Relaxed crystal structures

Sm2Au2Cd (P4/mbm), relaxed in r2SCAN:
{"group": "P4/mbm", "cell": {"a": 8.009, "c": 3.807}, "sites": [["Sm", "4g", 0.1701, 0.6701, 0], ["Au", "4h", 0.3709, 0.8709, 0.5], ["Cd", "2b", 0, 0, 0.5]]}

Lu2Au2Sn (P4/mbm), relaxed in r2SCAN:
{"group": "P4/mbm", "cell": {"a": 7.728, "c": 3.734}, "sites": [["Lu", "4g", 0.168, 0.668, 0], ["Au", "4h", 0.3708, 0.8708, 0.5], ["Sn", "2b", 0, 0, 0.5]]}

Th2Au2Cd (P4/mbm), relaxed in r2SCAN:
{"group": "P4/mbm", "cell": {"a": 8.045, "c": 3.948}, "sites": [["Th", "4g", 0.1747, 0.6747, 0], ["Au", "4h", 0.372, 0.872, 0.5], ["Cd", "2b", 0, 0, 0.5]]}

Th2Au2Al (P4/mbm), relaxed in r2SCAN:
{"group": "P4/mbm", "cell": {"a": 7.409, "c": 4.44}, "sites": [["Th", "4g", 0.1709, 0.6709, 0], ["Au", "4h", 0.3622, 0.8622, 0.5], ["Al", "2b", 0, 0, 0.5]]}

Th2Au2Zn (P4/mbm), relaxed in r2SCAN:
{"group": "P4/mbm", "cell": {"a": 7.784, "c": 4.069}, "sites": [["Th", "4g", 0.1761, 0.6761, 0], ["Au", "4h", 0.37, 0.87, 0.5], ["Zn", "2b", 0, 0, 0.5]]}

Hf2AuBe2 (P4/mbm), relaxed in r2SCAN:
{"group": "P4/mbm", "cell": {"a": 6.312, "c": 3.778}, "sites": [["Hf", "4g", 0.1708, 0.6708, 0], ["Be", "4h", 0.3762, 0.8762, 0.5], ["Au", "2b", 0, 0, 0.5]]}

Ta2AuBe2 (P4/mbm), relaxed in r2SCAN:
{"group": "P4/mbm", "cell": {"a": 6.03, "c": 3.725}, "sites": [["Ta", "4g", 0.1643, 0.6643, 0], ["Be", "4h", 0.3737, 0.8737, 0.5], ["Au", "2b", 0, 0, 0.5]]}

W2AuBe2 (P4/mbm), relaxed in r2SCAN:
{"group": "P4/mbm", "cell": {"a": 5.886, "c": 3.629}, "sites": [["W", "4g", 0.1657, 0.6657, 0], ["Be", "4h", 0.3768, 0.8768, 0.5], ["Au", "2b", 0, 0, 0.5]]}

W3Be2 (P4/mbm), relaxed in r2SCAN:
{"group": "P4/mbm", "cell": {"a": 6.208, "c": 3.207}, "sites": [["W", "4g", 0.1766, 0.6766, 0], ["Be", "4h", 0.3824, 0.8824, 0.5], ["W", "2b", 0, 0, 0.5]]}

Ta2AuBe2 (Immm), relaxed in r2SCAN:
{"group": "Immm", "cell": {"a": 7.783, "b": 4.988, "c": 3.481}, "sites": [["Ta", "4f", 0.2079, 0.5, 0], ["Be", "4h", 0, 0.2956, 0.5], ["Au", "2a", 0, 0, 0]]}

Ta2AuBe2 (Cmmm), relaxed in r2SCAN:
{"group": "Cmmm", "cell": {"a": 3.326, "b": 11.738, "c": 3.499}, "sites": [["Ta", "4j", 0, 0.3544, 0.5], ["Be", "4i", 0, 0.2001, 0], ["Au", "2a", 0, 0, 0]]}
